Relaxed structures: P63/mmc SrCuAs(10-12) on I4/mcm RbN3(112)

2 cells of SrCuAs(10-12) on 2 of RbN3(112), with [1-210] along [1-10]; the film is strained by +4.3% and +2.3% in the plane and −1.5% along its normal. The learned potential PET-MAD placed the film on the substrate, for up to three pairs of terminations. DFT then relaxed up to 6 Å on each side of the interface, with the rest of the substrate held and the rest of the film rigid, and the same atoms of each slab alone.

The interface (32 As, 32 Cu, 84 N, 28 Rb and 32 Sr atoms), relaxed in r2SCAN+rVV10:
208
Lattice="0 8.8459 0 -11.5056 0 0 0 0 53.76" pbc="T T F"
N -11.385 6.641 6.694
N -5.632 6.641 6.694
Rb -9.56 4.462 7.122
Rb -3.807 4.462 7.122
Rb -9.56 8.815 7.125
Rb -3.807 8.815 7.125
N -6.663 1.039 7.221
N -0.911 1.039 7.221
N -6.661 2.215 7.213
N -0.908 2.215 7.213
N -6.659 3.392 7.2
N -0.906 3.392 7.2
N -6.647 6.641 7.271
N -0.894 6.641 7.271
N -7.672 6.64 7.857
N -1.919 6.64 7.857
N -9.237 2.215 9.132
N -3.484 2.215 9.132
N -10.099 2.217 9.934
N -4.346 2.217 9.934
Rb -7.208 4.433 9.997
Rb -1.455 4.433 9.997
N -10.082 5.455 9.977
N -4.329 5.455 9.977
N -10.084 6.631 9.968
N -4.331 6.631 9.968
N -10.087 7.806 9.967
N -4.335 7.806 9.967
Rb -7.212 8.84 10.002
Rb -1.459 8.84 10.002
N -10.957 2.216 10.736
N -5.204 2.216 10.736
N -6.799 6.634 12.093
N -1.047 6.634 12.093
Rb -10.585 0 12.85
Rb -4.832 0 12.85
N -7.709 1.029 12.85
N -1.956 1.029 12.85
N -7.709 2.212 12.85
N -1.956 2.212 12.85
N -7.709 3.394 12.85
N -1.956 3.394 12.85
Rb -10.585 4.423 12.85
Rb -4.832 4.423 12.85
N -7.709 6.634 12.85
N -1.956 6.634 12.85
N -8.618 6.634 13.606
N -2.866 6.634 13.606
N -10.2 2.212 14.921
N -4.447 2.212 14.921
Rb -8.233 0 15.678
Rb -2.48 0 15.678
N -11.109 2.212 15.678
N -5.357 2.212 15.678
Rb -8.233 4.423 15.678
Rb -2.48 4.423 15.678
N -11.109 5.452 15.678
N -5.357 5.452 15.678
N -11.109 6.634 15.678
N -5.357 6.634 15.678
N -11.109 7.817 15.678
N -5.357 7.817 15.678
N -6.266 2.212 16.434
N -0.513 2.212 16.434
N -7.848 6.634 17.75
N -2.095 6.634 17.75
Rb -5.881 0 18.506
Rb -0.128 0 18.506
N -8.757 1.029 18.506
N -3.004 1.029 18.506
N -8.757 2.212 18.506
N -3.004 2.212 18.506
N -8.757 3.394 18.506
N -3.004 3.394 18.506
Rb -5.881 4.423 18.506
Rb -0.128 4.423 18.506
N -8.757 6.634 18.506
N -3.004 6.634 18.506
N -9.667 6.634 19.263
N -3.914 6.634 19.263
N -11.136 2.187 20.582
N -5.624 2.199 20.619
N -0.591 2.267 21.263
Rb -3.481 4.513 21.254
N -0.589 5.563 21.283
N -0.622 6.739 21.349
Rb -3.549 0.121 21.367
N -6.468 2.132 21.434
Rb -9.246 4.34 21.367
N -6.436 5.403 21.42
N -6.415 6.58 21.426
N -6.397 7.759 21.434
N -0.653 7.914 21.421
Rb -9.277 8.745 21.493
N -1.545 2.351 21.943
N -7.316 2.065 22.252
N -3.163 6.796 23.265
N -9.111 6.288 23.651
N -3.989 3.431 23.797
N -3.992 6.561 24.063
N -4.133 2.356 24.224
Rb -1.012 4.936 24.239
Rb -1.288 0.581 24.297
Rb -6.815 4.118 24.361
Rb -6.778 8.522 24.413
N -4.277 1.265 24.672
N -9.827 2.906 24.805
N -9.197 6.115 24.807
N -9.774 1.732 24.898
N -4.82 6.324 24.866
N -9.729 0.557 25.005
N -9.237 5.933 25.982
As -1.78 3.534 27.161
As -1.759 7.934 27.177
Cu -7.397 5.884 27.262
Sr -4.017 1.323 27.394
Cu -7.17 1.448 27.378
Sr -4.11 5.811 27.397
Sr -10.086 3.689 27.502
Sr -10.095 8.036 27.513
Cu -0.922 1.357 27.948
As -6.714 3.673 27.89
Cu -0.955 5.761 27.961
As -6.73 8.059 27.95
Cu -5.056 3.594 29.745
As -10.754 1.397 29.758
As -10.766 5.812 29.782
Cu -5.053 8.038 29.769
Sr -1.782 3.595 30.246
Sr -7.564 1.401 30.331
Sr -7.544 5.827 30.312
Sr -1.776 8.015 30.252
As -4.295 1.395 30.683
Cu -10 3.606 30.681
As -4.305 5.815 30.679
Cu -10.001 8.031 30.681
Cu -2.653 1.393 32.524
As -8.405 3.606 32.523
Cu -2.653 5.816 32.524
As -8.405 8.029 32.523
Sr -10.875 1.392 32.981
Sr -5.122 3.604 32.982
Sr -10.875 5.815 32.981
Sr -5.122 8.027 32.982
Cu -7.59 1.393 33.437
As -1.837 3.606 33.44
Cu -7.59 5.816 33.437
As -1.837 8.029 33.44
As -5.949 1.395 35.262
Cu -0.197 3.604 35.263
As -5.949 5.817 35.262
Cu -0.197 8.027 35.263
Sr -2.666 1.393 35.72
Sr -8.419 3.604 35.719
Sr -2.666 5.816 35.72
Sr -8.419 8.026 35.719
As -10.887 1.395 36.178
Cu -5.134 3.604 36.176
As -10.887 5.818 36.178
Cu -5.134 8.027 36.176
Cu -9.247 1.393 38.001
As -3.493 3.606 38.001
Cu -9.247 5.816 38.001
As -3.493 8.029 38.001
Sr -5.962 1.392 38.458
Sr -0.21 3.604 38.459
Sr -5.962 5.815 38.458
Sr -0.21 8.027 38.459
Cu -2.678 1.393 38.914
As -8.431 3.606 38.917
Cu -2.678 5.816 38.914
As -8.431 8.029 38.917
As -1.037 1.395 40.739
Cu -6.791 3.604 40.74
As -1.037 5.817 40.739
Cu -6.791 8.027 40.74
Sr -9.26 1.393 41.197
Sr -3.506 3.604 41.197
Sr -9.26 5.816 41.197
Sr -3.506 8.026 41.197
As -5.975 1.395 41.656
Cu -0.222 3.604 41.653
As -5.975 5.818 41.656
Cu -0.222 8.027 41.653
Cu -4.361 1.389 43.466
As -10.065 3.606 43.511
Cu -4.361 5.812 43.466
As -10.065 8.029 43.511
Sr -1.062 1.391 43.908
Sr -6.818 3.606 43.858
Sr -1.062 5.814 43.908
Sr -6.818 8.029 43.858
Cu -9.298 1.392 44.443
As -3.598 3.607 44.394
Cu -9.298 5.815 44.443
As -3.598 8.03 44.394
Cu -1.89 3.599 46.213
Cu -1.89 8.022 46.213
As -7.627 1.399 46.297
As -7.627 5.822 46.297
Sr -4.225 1.391 46.583
Sr -4.225 5.814 46.583
Sr -10.355 3.602 46.767
Cu -7.095 3.612 46.822
Sr -10.355 8.025 46.767
Cu -7.095 8.035 46.822
As -1.097 1.393 46.994
As -1.097 5.816 46.994

The strained slab of P63/mmc SrCuAs(10-12) alone (32 As, 32 Cu and 32 Sr atoms), relaxed in r2SCAN+rVV10:
96
Lattice="0 8.8459 0 -11.5056 0 0 0 0 33.6" pbc="T T F"
As -1.748 3.648 6.895
As -1.748 8.07 6.895
Cu -7.15 1.441 7.021
Cu -7.151 5.863 7.021
Sr -3.957 1.437 7.097
Sr -3.957 5.859 7.098
Sr -10.131 3.648 7.325
Sr -10.131 8.07 7.325
As -6.728 3.652 7.595
As -6.729 8.075 7.595
Cu -0.924 1.437 7.671
Cu -0.924 5.86 7.67
Cu -5.042 3.649 9.444
Cu -5.042 8.072 9.444
As -10.734 1.435 9.498
As -10.734 5.859 9.498
Sr -7.522 1.437 10.015
Sr -1.774 3.648 9.964
Sr -7.521 5.86 10.015
Sr -1.774 8.071 9.964
As -4.285 1.437 10.381
Cu -9.971 3.648 10.415
As -4.285 5.86 10.381
Cu -9.971 8.07 10.415
Cu -2.623 1.436 12.235
As -8.375 3.65 12.234
Cu -2.623 5.859 12.235
As -8.375 8.072 12.234
Sr -10.844 1.436 12.691
Sr -5.092 3.648 12.693
Sr -10.844 5.859 12.691
Sr -5.092 8.071 12.693
Cu -7.559 1.437 13.148
Cu -7.559 5.859 13.148
As -1.807 3.65 13.151
As -1.807 8.073 13.151
As -5.919 1.438 14.973
Cu -0.167 3.648 14.973
As -5.919 5.861 14.973
Cu -0.167 8.071 14.973
Sr -2.636 1.436 15.431
Sr -8.388 3.647 15.43
Sr -2.636 5.859 15.431
Sr -8.388 8.07 15.43
As -10.856 1.438 15.889
Cu -5.103 3.648 15.887
As -10.856 5.861 15.889
Cu -5.103 8.071 15.887
Cu -9.216 1.436 17.712
As -3.463 3.65 17.712
Cu -9.216 5.859 17.712
As -3.463 8.072 17.712
Sr -5.932 1.436 18.169
Sr -0.18 3.648 18.17
Sr -5.932 5.859 18.169
Sr -0.18 8.071 18.17
Cu -2.647 1.437 18.625
As -8.4 3.65 18.628
Cu -2.647 5.859 18.625
As -8.4 8.073 18.628
As -1.006 1.438 20.45
Cu -6.76 3.648 20.451
As -1.006 5.861 20.45
Cu -6.76 8.071 20.451
Sr -9.229 1.436 20.908
Sr -3.476 3.647 20.907
Sr -9.229 5.859 20.908
Sr -3.476 8.07 20.907
As -5.944 1.438 21.366
Cu -0.191 3.648 21.364
As -5.944 5.861 21.366
Cu -0.191 8.071 21.364
Cu -4.331 1.433 23.177
As -10.034 3.65 23.222
Cu -4.331 5.856 23.177
As -10.034 8.073 23.222
Sr -1.031 1.434 23.619
Sr -6.787 3.65 23.569
Sr -1.031 5.857 23.619
Sr -6.787 8.072 23.569
As -3.568 3.65 24.105
As -3.568 8.073 24.105
Cu -9.267 1.435 24.153
Cu -9.267 5.858 24.153
Cu -1.859 3.642 25.924
Cu -1.859 8.065 25.924
As -7.596 1.443 26.007
As -7.596 5.866 26.007
Sr -4.194 1.435 26.294
Sr -4.194 5.858 26.294
Sr -10.325 3.646 26.478
Cu -7.064 3.656 26.532
Sr -10.325 8.069 26.478
Cu -7.064 8.079 26.532
As -1.066 1.437 26.705
As -1.066 5.86 26.705
